Relaxed structures from a DFT study of interstitial Cd in Si (Fd-3m)

They can include metastable forms, forms that only their symmetry keeps from distorting, and reference structures, such as a clean host or a free molecule. Many lattices were held, and may come from another functional. Learned potentials proposed many of the starting structures, and made any amorphous part.

A supercell with the defect (1 Cd and 216 Si atoms, charge +2), relaxed in r2SCAN:
217
Lattice="16.3327 0 0 0 0 16.3327 0 -16.3327 0" pbc="T T T"
Si 6.118 -15.651 0.683
Si 0.708 -15.629 0.704
Si 3.408 -12.924 0.684
Si 8.819 -12.902 0.67
Si 14.315 -12.903 0.703
Si 0.687 -10.202 0.684
Si 6.118 -10.202 0.681
Si 11.567 -10.201 0.682
Si 3.408 -7.492 0.681
Si 8.839 -7.493 0.686
Si 14.292 -7.493 0.683
Si 0.708 -4.792 0.67
Si 6.118 -4.772 0.686
Si 11.543 -4.793 0.706
Si 8.818 -2.067 0.706
Si 3.41 -2.043 0.682
Si 11.466 -15.554 0.783
Si 14.39 -2.145 0.784
Si 4.763 -14.288 2.044
Si 2.045 -11.566 2.042
Si 7.471 -11.555 2.049
Si 12.928 -11.554 2.047
Si 4.764 -8.847 2.045
Si 10.205 -8.847 2.045
Si 15.655 -8.848 2.045
Si 2.056 -6.139 2.049
Si 7.481 -6.129 2.044
Si 12.932 -6.142 2.049
Si 4.764 -3.406 2.045
Si 2.057 -0.683 2.047
Si 7.469 -0.679 2.048
Si 15.662 -14.282 2.051
Si 10.12 -14.205 2.13
Si 15.739 -3.491 2.13
Si 10.196 -3.415 2.053
Si 12.928 -0.683 2.129
Si 8.818 -15.665 3.432
Si 3.408 -15.649 3.409
Si 14.313 -15.63 3.429
Si 0.689 -12.922 3.412
Si 6.12 -12.928 3.406
Si 11.579 -12.903 3.431
Si 3.404 -10.207 3.405
Si 8.843 -10.205 3.406
Si 14.294 -10.203 3.409
Si 0.683 -7.491 3.406
Si 6.122 -7.488 3.406
Si 11.564 -7.493 3.411
Si 3.406 -4.768 3.407
Si 8.836 -4.775 3.414
Si 14.278 -4.793 3.432
Si 11.543 -2.068 3.431
Si 0.708 -2.031 3.431
Si 6.118 -2.047 3.411
Si 2.045 -14.29 4.766
Si 7.471 -14.284 4.778
Si 12.928 -14.286 4.779
Si 4.763 -11.566 4.766
Si 10.201 -11.555 4.778
Si 15.654 -11.566 4.766
Si 2.044 -8.848 4.766
Si 7.483 -8.846 4.766
Si 12.93 -8.848 4.768
Si 4.765 -6.128 4.766
Si 10.206 -6.129 4.768
Si 15.66 -6.14 4.779
Si 2.056 -3.41 4.778
Si 7.481 -3.405 4.768
Si 12.932 -3.41 4.78
Si 4.763 -0.681 4.768
Si 10.201 -0.679 4.78
Si 15.658 -0.683 4.779
Si 6.118 -15.653 6.131
Si 11.567 -15.651 6.132
Si 0.687 -15.649 6.13
Si 3.404 -12.928 6.126
Si 8.844 -12.928 6.13
Si 14.294 -12.924 6.13
Si 0.683 -10.207 6.126
Si 6.123 -10.208 6.126
Si 11.568 -10.202 6.131
Si 3.403 -7.487 6.126
Si 8.843 -7.488 6.127
Si 14.29 -7.492 6.131
Si 0.683 -4.767 6.13
Si 6.122 -4.767 6.128
Si 11.564 -4.772 6.132
Si 3.408 -2.042 6.131
Si 8.839 -2.047 6.132
Si 14.292 -2.044 6.132
Si 4.765 -14.287 7.485
Si 10.205 -14.288 7.486
Si 15.656 -14.287 7.484
Si 2.045 -11.565 7.483
Si 7.484 -11.566 7.487
Si 12.93 -11.564 7.485
Si 4.764 -8.847 7.486
Si 10.205 -8.847 7.486
Si 15.657 -8.846 7.485
Si 2.045 -6.127 7.487
Si 7.483 -6.128 7.485
Si 12.93 -6.129 7.486
Si 4.764 -3.406 7.486
Si 10.204 -3.406 7.486
Si 15.655 -3.406 7.486
Si 2.046 -0.68 7.485
Si 7.481 -0.681 7.486
Si 12.93 -0.68 7.486
Si 3.41 -15.653 8.84
Si 14.293 -15.651 8.839
Si 8.84 -15.649 8.842
Si 0.684 -12.926 8.841
Si 6.124 -12.928 8.846
Si 11.565 -12.924 8.841
Si 3.404 -10.207 8.846
Si 8.844 -10.207 8.846
Si 14.291 -10.201 8.84
Si 0.683 -7.487 8.846
Si 6.123 -7.487 8.847
Si 11.568 -7.492 8.841
Si 3.404 -4.766 8.846
Si 8.843 -4.768 8.844
Si 14.294 -4.771 8.842
Si 0.687 -2.046 8.841
Si 6.118 -2.042 8.841
Si 11.567 -2.043 8.84
Si 2.059 -14.282 10.191
Si 7.483 -14.29 10.204
Si 12.933 -14.284 10.191
Si 4.767 -11.565 10.204
Si 10.207 -11.565 10.204
Si 15.662 -11.552 10.191
Si 2.045 -8.844 10.204
Si 7.484 -8.848 10.205
Si 12.931 -8.846 10.203
Si 4.763 -6.127 10.205
Si 10.201 -6.139 10.193
Si 15.654 -6.128 10.204
Si 2.045 -3.404 10.204
Si 7.471 -3.41 10.193
Si 12.928 -3.408 10.193
Si 4.765 -0.68 10.203
Si 10.202 -0.683 10.193
Si 15.659 -0.677 10.191
Si 0.712 -15.662 11.538
Si 11.546 -15.628 11.542
Si 14.281 -12.899 11.538
Si 11.579 -4.792 11.541
Si 14.315 -2.065 11.542
Si 8.819 -2.031 11.541
Si 6.12 -15.649 11.563
Si 3.409 -12.926 11.565
Si 8.838 -12.922 11.561
Si 0.684 -10.202 11.565
Si 6.124 -10.207 11.567
Si 11.565 -10.202 11.562
Si 3.404 -7.487 11.567
Si 8.843 -7.491 11.567
Si 14.294 -7.491 11.563
Si 0.689 -4.773 11.561
Si 6.12 -4.767 11.566
Si 3.408 -2.045 11.562
Si 15.746 -14.197 12.836
Si 10.12 -3.491 12.844
Si 12.932 -0.678 12.843
Si 4.766 -14.287 12.926
Si 10.199 -14.282 12.921
Si 2.059 -11.552 12.92
Si 7.483 -11.565 12.928
Si 12.933 -11.552 12.923
Si 4.765 -8.846 12.926
Si 10.205 -8.847 12.927
Si 15.656 -8.845 12.926
Si 2.045 -6.128 12.928
Si 7.471 -6.139 12.922
Si 12.928 -6.14 12.924
Si 4.763 -3.406 12.927
Si 15.662 -3.412 12.921
Si 2.058 -0.677 12.923
Si 7.471 -0.683 12.924
Si 14.399 -15.544 14.183
Si 11.466 -2.145 14.192
Si 3.411 -15.651 14.289
Si 8.821 -15.63 14.269
Si 0.712 -12.899 14.301
Si 6.12 -12.924 14.288
Si 11.546 -12.903 14.267
Si 3.41 -10.201 14.292
Si 8.84 -10.203 14.288
Si 14.293 -10.2 14.289
Si 0.687 -7.491 14.288
Si 6.118 -7.492 14.292
Si 11.567 -7.493 14.29
Si 3.408 -4.77 14.288
Si 8.818 -4.793 14.304
Si 14.313 -4.79 14.269
Si 0.708 -2.065 14.267
Si 6.118 -2.044 14.29
Si 2.058 -14.284 15.649
Si 12.932 -14.204 15.65
Si 15.659 -11.552 15.649
Cd 12.936 -0.675 15.646
Si 7.471 -14.286 15.654
Si 4.765 -11.564 15.652
Si 10.202 -11.554 15.654
Si 2.046 -8.846 15.652
Si 7.481 -8.847 15.652
Si 12.93 -8.847 15.652
Si 4.763 -6.129 15.652
Si 10.201 -6.142 15.651
Si 15.658 -6.14 15.654
Si 12.928 -3.49 15.655
Si 2.057 -3.408 15.654
Si 7.469 -3.409 15.651
Si 4.764 -0.68 15.652
Si 10.121 -0.683 15.654
Si 15.739 -0.678 15.65
